Relaxed structures from a DFT study of the Σ17 (410)[001] symmetric tilt grain boundary in bcc Mo

They can include metastable forms and reference structures, such as a clean host or a free molecule. Learned potentials proposed many of the starting structures, and made any amorphous part.

One form of the boundary (Mo66), relaxed in r2SCAN:
66
Lattice="3.1508 0 0 0 12.991 0 0 0 25.6942" pbc="T T T"
Mo 0 9.743 0.045
Mo 1.575 1.723 0.479
Mo 0 6.684 0.763
Mo 1.575 11.662 1.222
Mo 0 3.615 1.543
Mo 1.575 8.595 1.941
Mo 0 0.583 2.419
Mo 1.575 5.538 2.639
Mo 0 10.488 3.071
Mo 1.575 2.45 3.565
Mo 0 7.454 3.832
Mo 1.575 12.438 4.248
Mo 0 4.375 4.449
Mo 1.575 9.265 5.057
Mo 0 1.396 5.704
Mo 1.575 6.329 5.659
Mo 0 11.123 5.96
Mo 0 4.628 6.977
Mo 0 7.892 7.233
Mo 1.575 12.825 7.277
Mo 1.575 2.77 7.88
Mo 0 10.87 8.488
Mo 1.575 5.942 8.689
Mo 0 0.959 9.105
Mo 1.575 8.945 9.372
Mo 0 3.992 9.866
Mo 1.575 12.034 10.298
Mo 0 7.078 10.518
Mo 1.575 2.099 10.996
Mo 0 10.11 11.394
Mo 1.575 5.166 11.715
Mo 0 0.189 12.174
Mo 1.575 8.219 12.458
Mo 0 3.248 12.892
Mo 1.575 11.268 13.326
Mo 0 6.307 13.61
Mo 1.575 1.329 14.069
Mo 0 9.376 14.39
Mo 1.575 4.396 14.788
Mo 0 12.408 15.266
Mo 1.575 7.453 15.486
Mo 0 2.503 15.918
Mo 1.575 10.541 16.412
Mo 0 5.537 16.679
Mo 1.575 0.553 17.095
Mo 0 8.616 17.296
Mo 1.575 3.726 17.904
Mo 1.575 6.662 18.506
Mo 0 11.595 18.551
Mo 0 1.868 18.807
Mo 0 8.363 19.824
Mo 1.575 0.166 20.125
Mo 0 5.099 20.08
Mo 1.575 10.221 20.727
Mo 0 2.121 21.335
Mo 1.575 7.049 21.536
Mo 0 12.032 21.952
Mo 1.575 4.046 22.219
Mo 0 8.999 22.713
Mo 1.575 0.957 23.145
Mo 0 5.913 23.365
Mo 1.575 10.892 23.843
Mo 0 2.881 24.241
Mo 1.575 7.825 24.562
Mo 0 12.802 25.021
Mo 1.575 4.772 25.305

One form of the boundary (Mo64), relaxed in r2SCAN:
64
Lattice="3.1508 0 0 0 12.991 0 0 0 24.9266" pbc="T T T"
Mo 2.981 1.552 0.505
Mo 1.39 6.495 0.808
Mo 2.981 11.439 1.111
Mo 1.389 3.473 1.694
Mo 2.963 8.378 1.89
Mo 1.412 0.407 2.339
Mo 2.959 5.345 2.789
Mo 1.396 10.268 2.943
Mo 3 2.34 3.599
Mo 1.371 7.23 3.871
Mo 2.978 12.234 4.093
Mo 1.343 4.195 4.836
Mo 2.954 9.098 4.92
Mo 1.484 1.203 5.424
Mo 2.839 6.111 5.8
Mo 1.348 10.99 5.81
Mo 0 3.01 7.039
Mo 1.575 8.108 7.039
Mo 0 12.879 7.039
Mo 0.312 6.111 8.279
Mo 1.802 10.99 8.269
Mo 1.667 1.203 8.655
Mo 1.808 4.195 9.242
Mo 0.196 9.098 9.159
Mo 0.173 12.234 9.986
Mo 1.78 7.23 10.208
Mo 0.151 2.34 10.48
Mo 1.755 10.268 11.136
Mo 0.192 5.345 11.29
Mo 1.739 0.407 11.74
Mo 0.187 8.378 12.189
Mo 1.762 3.473 12.385
Mo 0.17 11.439 12.968
Mo 1.761 6.495 13.271
Mo 0.17 1.552 13.574
Mo 1.762 9.518 14.158
Mo 0.187 4.613 14.354
Mo 1.739 12.584 14.802
Mo 0.192 7.646 15.252
Mo 1.755 2.723 15.406
Mo 0.151 10.651 16.062
Mo 1.78 5.761 16.334
Mo 0.173 0.757 16.557
Mo 1.808 8.796 17.3
Mo 0.196 3.893 17.384
Mo 1.667 11.788 17.887
Mo 1.802 2.001 18.273
Mo 0.312 6.88 18.263
Mo 0 0.112 19.503
Mo 1.575 4.883 19.503
Mo 0 9.981 19.503
Mo 1.348 2.001 20.733
Mo 2.839 6.88 20.742
Mo 1.484 11.788 21.118
Mo 2.954 3.893 21.622
Mo 1.343 8.796 21.706
Mo 2.978 0.757 22.449
Mo 1.371 5.761 22.672
Mo 3 10.651 22.943
Mo 1.396 2.723 23.599
Mo 2.959 7.646 23.753
Mo 1.412 12.584 24.203
Mo 2.963 4.613 24.652
Mo 1.389 9.518 24.848

One form of the boundary (Mo66), relaxed in r2SCAN:
66
Lattice="3.1508 0 0 0 12.991 0 0 0 25.7135" pbc="T T T"
Mo 0.603 5.934 0.392
Mo 2.18 10.858 0.745
Mo 0.621 2.909 1.118
Mo 2.178 7.814 1.536
Mo 0.607 12.763 1.799
Mo 2.211 4.825 2.334
Mo 0.586 9.707 2.674
Mo 2.185 1.758 2.908
Mo 0.566 6.669 3.56
Mo 2.165 11.577 3.773
Mo 0.698 3.721 4.204
Mo 0.551 0.515 4.623
Mo 2.075 8.549 4.577
Mo 2.363 2.438 5.835
Mo 2.363 5.556 5.835
Mo 0.788 10.516 5.835
Mo 1.024 0.515 7.047
Mo 2.651 8.549 7.093
Mo 0.877 3.721 7.466
Mo 2.561 11.577 7.897
Mo 1.01 6.669 8.11
Mo 2.542 1.758 8.762
Mo 0.99 9.707 8.996
Mo 2.515 4.825 9.336
Mo 0.968 12.763 9.871
Mo 2.548 7.814 10.134
Mo 0.955 2.909 10.552
Mo 2.546 10.858 10.925
Mo 0.972 5.934 11.278
Mo 2.542 0.976 11.701
Mo 0.964 8.947 12.067
Mo 2.54 4.044 12.46
Mo 0.967 12.015 12.825
Mo 2.548 7.057 13.248
Mo 0.971 2.133 13.602
Mo 2.53 10.082 13.974
Mo 0.973 5.177 14.392
Mo 2.543 0.228 14.655
Mo 0.94 8.166 15.19
Mo 2.565 3.284 15.53
Mo 0.966 11.233 15.765
Mo 2.585 6.322 16.417
Mo 0.986 1.414 16.63
Mo 2.453 9.27 17.06
Mo 1.076 4.442 17.434
Mo 2.599 12.476 17.48
Mo 2.363 2.475 18.692
Mo 0.788 7.435 18.692
Mo 0.788 10.553 18.692
Mo 0.499 4.442 19.95
Mo 2.127 12.476 19.904
Mo 2.273 9.27 20.323
Mo 0.59 1.414 20.754
Mo 2.141 6.322 20.966
Mo 0.609 11.233 21.618
Mo 2.161 3.284 21.853
Mo 0.636 8.166 22.193
Mo 2.183 0.228 22.728
Mo 0.602 5.177 22.991
Mo 2.196 10.082 23.409
Mo 0.605 2.133 23.782
Mo 2.178 7.057 24.135
Mo 0.608 12.015 24.558
Mo 2.186 4.044 24.923
Mo 0.611 8.947 25.317
Mo 2.184 0.976 25.682

One form of the boundary (Mo134), relaxed in r2SCAN:
134
Lattice="6.3016 0 0 0 12.991 0 0 0 26.1633" pbc="T T T"
Mo 1.428 9.885 0.039
Mo 4.577 9.881 0.032
Mo 2.998 1.865 0.546
Mo 6.15 1.863 0.525
Mo 1.424 6.82 0.833
Mo 4.573 6.82 0.837
Mo 3.014 11.809 1.214
Mo 6.166 11.814 1.223
Mo 1.418 3.756 1.663
Mo 4.568 3.754 1.652
Mo 6.156 8.71 1.882
Mo 3.002 8.721 1.963
Mo 1.444 0.737 2.449
Mo 4.598 0.742 2.454
Mo 2.98 5.665 2.763
Mo 6.132 5.671 2.77
Mo 4.558 10.645 3.014
Mo 1.46 10.65 3.04
Mo 2.957 2.598 3.678
Mo 6.116 2.596 3.663
Mo 4.568 7.548 3.877
Mo 1.448 7.567 3.875
Mo 3.083 12.604 4.283
Mo 6.191 12.603 4.304
Mo 1.306 4.531 4.632
Mo 4.48 4.498 4.606
Mo 6.092 9.46 4.694
Mo 2.995 9.352 5.077
Mo 1.554 1.524 5.842
Mo 4.721 1.474 5.873
Mo 3.154 6.439 5.879
Mo 6.3 6.535 5.864
Mo 4.643 11.28 5.944
Mo 1.574 11.386 5.889
Mo 1.806 4.55 7.12
Mo 4.974 4.578 7.101
Mo 0.232 9.551 7.095
Mo 0.056 12.718 7.475
Mo 3.213 12.722 7.489
Mo 1.764 7.651 7.828
Mo 4.817 7.703 7.774
Mo 0.18 2.693 8.096
Mo 3.338 2.687 8.074
Mo 1.777 10.763 8.743
Mo 4.843 10.762 8.744
Mo 0.163 5.793 8.933
Mo 3.323 5.776 8.952
Mo 1.695 0.846 9.313
Mo 4.856 0.847 9.311
Mo 3.31 8.822 9.753
Mo 0.152 8.802 9.851
Mo 1.732 3.861 10.077
Mo 4.877 3.863 10.074
Mo 0.14 11.895 10.526
Mo 3.291 11.917 10.547
Mo 1.73 6.923 10.872
Mo 4.879 6.927 10.86
Mo 0.145 1.961 11.221
Mo 3.298 1.977 11.207
Mo 1.729 9.978 11.711
Mo 4.88 9.979 11.712
Mo 0.15 5.025 11.963
Mo 3.302 5.019 11.998
Mo 1.716 0.05 12.419
Mo 4.859 0.051 12.418
Mo 0.154 8.068 12.836
Mo 3.306 8.077 12.803
Mo 1.724 3.11 13.113
Mo 4.873 3.106 13.121
Mo 0.151 11.128 13.607
Mo 3.303 11.126 13.627
Mo 1.728 6.171 13.919
Mo 4.878 6.171 13.915
Mo 0.135 1.177 14.305
Mo 3.287 1.182 14.296
Mo 1.733 9.237 14.734
Mo 4.883 9.235 14.745
Mo 0.145 4.281 14.963
Mo 3.3 4.27 15.045
Mo 1.704 12.249 15.535
Mo 4.858 12.254 15.531
Mo 3.322 7.326 15.844
Mo 0.17 7.32 15.852
Mo 1.743 2.346 16.096
Mo 4.841 2.341 16.121
Mo 0.185 10.395 16.745
Mo 3.344 10.393 16.759
Mo 1.734 5.443 16.958
Mo 4.853 5.424 16.957
Mo 0.111 0.388 17.386
Mo 3.219 0.387 17.365
Mo 1.822 8.493 17.688
Mo 4.995 8.46 17.713
Mo 0.209 3.531 17.776
Mo 3.306 3.639 18.159
Mo 0.001 6.456 18.946
Mo 4.747 11.467 18.923
Mo 4.728 1.605 18.971
Mo 1.659 1.711 19.025
Mo 3.147 6.552 18.961
Mo 1.58 11.517 18.954
Mo 6.069 3.44 20.177
Mo 1.328 8.413 20.182
Mo 4.496 8.441 20.202
Mo 3.088 0.269 20.571
Mo 6.245 0.273 20.556
Mo 1.484 5.288 20.856
Mo 4.537 5.34 20.91
Mo 2.963 10.304 21.156
Mo 6.122 10.298 21.177
Mo 1.459 2.229 21.825
Mo 4.524 2.228 21.825
Mo 2.979 7.215 22.033
Mo 6.139 7.198 22.015
Mo 1.445 12.144 22.393
Mo 4.607 12.145 22.395
Mo 2.992 4.169 22.835
Mo 6.149 4.189 22.933
Mo 1.424 9.128 23.155
Mo 4.569 9.13 23.159
Mo 3.011 1.074 23.629
Mo 6.162 1.096 23.607
Mo 1.423 6.064 23.942
Mo 4.572 6.068 23.954
Mo 3.004 11.014 24.289
Mo 6.156 11.03 24.302
Mo 1.421 3.012 24.793
Mo 4.573 3.013 24.793
Mo 6.152 7.966 25.045
Mo 3 7.972 25.08
Mo 1.442 12.94 25.499
Mo 4.586 12.941 25.501
Mo 2.996 4.914 25.885
Mo 6.148 4.923 25.918

One form of the boundary (Mo146), relaxed in r2SCAN:
146
Lattice="6.3016 0 0 3.1508 12.991 0 0 0 28.4075" pbc="T T T"
Mo 3.443 1.526 0.421
Mo 6.595 1.527 0.423
Mo 1.867 6.495 0.783
Mo 5.019 6.495 0.783
Mo 3.443 11.465 1.145
Mo 6.595 11.464 1.142
Mo 1.867 3.434 1.584
Mo 5.013 3.439 1.596
Mo 3.43 8.409 1.899
Mo 6.586 8.405 1.895
Mo 1.872 0.389 2.339
Mo 5.027 0.383 2.305
Mo 3.434 5.342 2.715
Mo 6.587 5.334 2.715
Mo 4.999 10.319 3.026
Mo 8.152 10.331 3.052
Mo 3.442 2.299 3.496
Mo 6.612 2.286 3.503
Mo 1.853 7.238 3.778
Mo 5.012 7.232 3.78
Mo 3.441 12.238 4.227
Mo 6.587 12.24 4.209
Mo 1.865 4.192 4.667
Mo 5.024 4.194 4.673
Mo 3.414 9.181 4.894
Mo 6.586 9.183 4.899
Mo 5.101 1.162 5.32
Mo 1.965 1.112 5.502
Mo 3.438 6.077 5.746
Mo 6.59 6.056 5.763
Mo 4.937 11.068 6.05
Mo 8.022 11.179 6.152
Mo 6.686 3.025 6.598
Mo 3.474 3.117 6.574
Mo 5.064 7.974 6.677
Mo 8.212 7.976 6.672
Mo 3.606 12.828 7.367
Mo 4.726 1.174 7.885
Mo 1.575 5.028 7.885
Mo 4.726 5.068 7.885
Mo 3.143 9.918 7.877
Mo 6.31 9.918 7.892
Mo 5.847 12.828 8.403
Mo 4.389 7.974 9.093
Mo 7.542 7.976 9.098
Mo 2.766 3.025 9.171
Mo 5.979 3.117 9.195
Mo 7.732 11.179 9.617
Mo 4.515 11.068 9.72
Mo 2.863 6.056 10.006
Mo 6.015 6.077 10.024
Mo 1.186 1.112 10.267
Mo 4.351 1.162 10.45
Mo 2.866 9.183 10.87
Mo 6.038 9.181 10.875
Mo 1.286 4.192 11.102
Mo 4.429 4.194 11.096
Mo 6.012 12.238 11.543
Mo 9.167 12.24 11.561
Mo 4.44 7.232 11.99
Mo 7.599 7.238 11.992
Mo 2.841 2.286 12.267
Mo 6.011 2.299 12.273
Mo 4.454 10.319 12.744
Mo 7.602 10.331 12.718
Mo 2.865 5.334 13.055
Mo 6.018 5.342 13.055
Mo 1.279 0.389 13.43
Mo 4.425 0.383 13.465
Mo 2.866 8.405 13.875
Mo 6.022 8.409 13.87
Mo 1.284 3.434 14.186
Mo 4.439 3.439 14.173
Mo 2.858 11.464 14.627
Mo 6.009 11.465 14.625
Mo 4.433 6.495 14.987
Mo 7.586 6.495 14.987
Mo 2.858 1.527 15.346
Mo 6.009 1.526 15.348
Mo 4.439 9.552 15.8
Mo 7.586 9.557 15.787
Mo 2.866 4.586 16.098
Mo 6.022 4.582 16.103
Mo 4.425 12.608 16.508
Mo 7.58 12.602 16.543
Mo 6.018 7.649 16.919
Mo 2.865 7.657 16.919
Mo 4.454 2.672 17.23
Mo 1.3 2.66 17.255
Mo 2.841 10.705 17.706
Mo 6.011 10.692 17.7
Mo 4.44 5.759 17.983
Mo 7.599 5.753 17.981
Mo 2.866 0.751 18.412
Mo 6.012 0.753 18.43
Mo 4.429 8.797 18.877
Mo 7.587 8.799 18.871
Mo 2.866 3.808 19.103
Mo 6.038 3.81 19.098
Mo 4.351 11.829 19.524
Mo 7.487 11.879 19.706
Mo 6.015 6.914 19.95
Mo 2.863 6.935 19.967
Mo 4.515 1.923 20.253
Mo 1.43 1.812 20.356
Mo 5.979 9.874 20.778
Mo 2.766 9.966 20.802
Mo 1.24 5.015 20.875
Mo 4.389 5.017 20.881
Mo 5.847 0.163 21.57
Mo 3.143 3.073 22.096
Mo 6.31 3.073 22.081
Mo 4.726 7.923 22.088
Mo 7.877 7.963 22.088
Mo 4.726 11.817 22.088
Mo 3.606 0.163 22.607
Mo 1.911 5.015 23.302
Mo 5.064 5.017 23.296
Mo 3.474 9.874 23.399
Mo 6.686 9.966 23.375
Mo 1.72 1.812 23.821
Mo 4.937 1.923 23.924
Mo 3.438 6.914 24.227
Mo 6.59 6.935 24.21
Mo 8.267 11.879 24.471
Mo 5.101 11.829 24.653
Mo 3.414 3.81 25.079
Mo 6.586 3.808 25.074
Mo 5.024 8.797 25.3
Mo 8.166 8.799 25.306
Mo 3.441 0.753 25.747
Mo 0.285 0.751 25.765
Mo 1.853 5.753 26.196
Mo 5.012 5.759 26.193
Mo 3.442 10.692 26.477
Mo 6.612 10.705 26.47
Mo 1.851 2.66 26.922
Mo 4.999 2.672 26.947
Mo 3.434 7.649 27.258
Mo 6.587 7.657 27.258
Mo 8.173 12.602 27.634
Mo 5.027 12.608 27.669
Mo 3.43 4.582 28.074
Mo 6.586 4.586 28.079
Mo 5.013 9.552 28.377
Mo 8.168 9.557 28.39

The cleaved cell (Mo66), relaxed in r2SCAN:
66
Lattice="3.1508 0 0 0 12.991 0 0 0 38.6942" pbc="T T F"
Mo 0.002 4.664 7.016
Mo 1.578 12.734 7.418
Mo 0.002 7.809 7.747
Mo 1.578 2.928 7.967
Mo 0.002 10.963 8.348
Mo 1.578 5.946 8.683
Mo 0.002 0.957 9.095
Mo 1.578 8.975 9.42
Mo 0.002 3.996 9.89
Mo 1.578 12.032 10.287
Mo 0.002 7.071 10.655
Mo 1.578 2.091 11.022
Mo 0.002 10.126 11.38
Mo 1.578 5.164 11.761
Mo 0.002 0.187 12.191
Mo 1.578 8.228 12.514
Mo 0.002 3.245 12.929
Mo 1.578 11.28 13.332
Mo 0.002 6.303 13.68
Mo 1.578 1.335 14.088
Mo 0.002 9.388 14.415
Mo 1.578 4.394 14.829
Mo 0.002 12.415 15.283
Mo 1.578 7.458 15.528
Mo 0.002 2.501 15.949
Mo 1.578 10.542 16.418
Mo 0.002 5.535 16.726
Mo 1.578 0.545 17.115
Mo 0.002 8.626 17.337
Mo 1.578 3.721 17.943
Mo 1.578 6.664 18.543
Mo 0.002 11.579 18.59
Mo 0.002 1.857 18.834
Mo 0.002 8.352 19.86
Mo 0.002 5.084 20.105
Mo 1.578 0.168 20.151
Mo 1.578 10.217 20.751
Mo 0.002 2.13 21.358
Mo 1.578 7.04 21.58
Mo 0.002 12.03 21.969
Mo 1.578 4.046 22.277
Mo 0.002 8.996 22.745
Mo 1.578 0.962 23.167
Mo 0.002 5.919 23.411
Mo 1.578 10.889 23.865
Mo 0.002 2.892 24.279
Mo 1.578 7.83 24.606
Mo 0.002 12.799 25.014
Mo 1.578 4.784 25.362
Mo 0.002 9.741 25.766
Mo 1.578 1.733 26.18
Mo 0.002 6.682 26.503
Mo 1.578 11.66 26.933
Mo 0.002 3.63 27.314
Mo 1.578 8.587 27.672
Mo 0.002 0.576 28.039
Mo 1.578 5.536 28.407
Mo 0.002 10.491 28.804
Mo 1.578 2.48 29.274
Mo 0.002 7.453 29.599
Mo 1.578 12.442 30.011
Mo 0.002 4.468 30.346
Mo 1.578 9.423 30.727
Mo 0.002 1.314 30.947
Mo 1.578 6.239 31.276
Mo 0.002 11.16 31.678

The cleaved cell (Mo66), relaxed in r2SCAN:
66
Lattice="3.1508 0 0 0 12.991 0 0 0 38.6942" pbc="T T F"
Mo 1.602 6.568 6.827
Mo 1.602 9.682 7.543
Mo 0.026 4.865 7.803
Mo 1.602 12.822 8.313
Mo 0.026 7.872 8.503
Mo 1.602 2.922 8.922
Mo 0.026 10.922 9.235
Mo 1.602 5.933 9.712
Mo 0.026 0.963 9.984
Mo 1.602 8.993 10.467
Mo 0.026 4.006 10.793
Mo 1.602 12.045 11.229
Mo 0.026 7.089 11.578
Mo 1.602 2.103 11.957
Mo 0.026 10.161 12.321
Mo 1.602 5.163 12.723
Mo 0.026 0.209 13.098
Mo 1.602 8.231 13.49
Mo 0.026 3.259 13.849
Mo 1.602 11.289 14.294
Mo 0.026 6.311 14.612
Mo 1.602 1.346 15.026
Mo 0.026 9.401 15.352
Mo 1.602 4.399 15.782
Mo 0.026 12.429 16.208
Mo 1.602 7.462 16.487
Mo 0.026 2.516 16.88
Mo 1.602 10.56 17.389
Mo 0.026 5.544 17.666
Mo 1.602 0.565 18.059
Mo 0.026 8.634 18.262
Mo 1.602 3.743 18.9
Mo 1.602 6.675 19.505
Mo 0.026 11.618 19.503
Mo 0.026 1.87 19.762
Mo 0.026 8.393 20.79
Mo 1.602 0.18 21.091
Mo 0.026 5.138 21.068
Mo 1.602 10.241 21.695
Mo 0.026 2.149 22.287
Mo 1.602 7.076 22.53
Mo 0.026 12.053 22.914
Mo 1.602 4.073 23.203
Mo 0.026 9.019 23.686
Mo 1.602 0.986 24.102
Mo 0.026 5.94 24.359
Mo 1.602 10.912 24.807
Mo 0.026 2.911 25.197
Mo 1.602 7.851 25.554
Mo 0.026 12.818 25.963
Mo 1.602 4.804 26.302
Mo 0.026 9.757 26.712
Mo 1.602 1.751 27.118
Mo 0.026 6.693 27.467
Mo 1.602 11.663 27.872
Mo 0.026 3.658 28.199
Mo 1.602 8.605 28.595
Mo 0.026 0.582 28.996
Mo 1.602 5.553 29.42
Mo 0.026 10.525 29.796
Mo 1.602 2.536 30.188
Mo 0.026 7.529 30.522
Mo 1.602 12.51 30.919
Mo 0.026 4.391 31.111
Mo 1.602 9.294 31.461
Mo 0.026 1.249 31.867
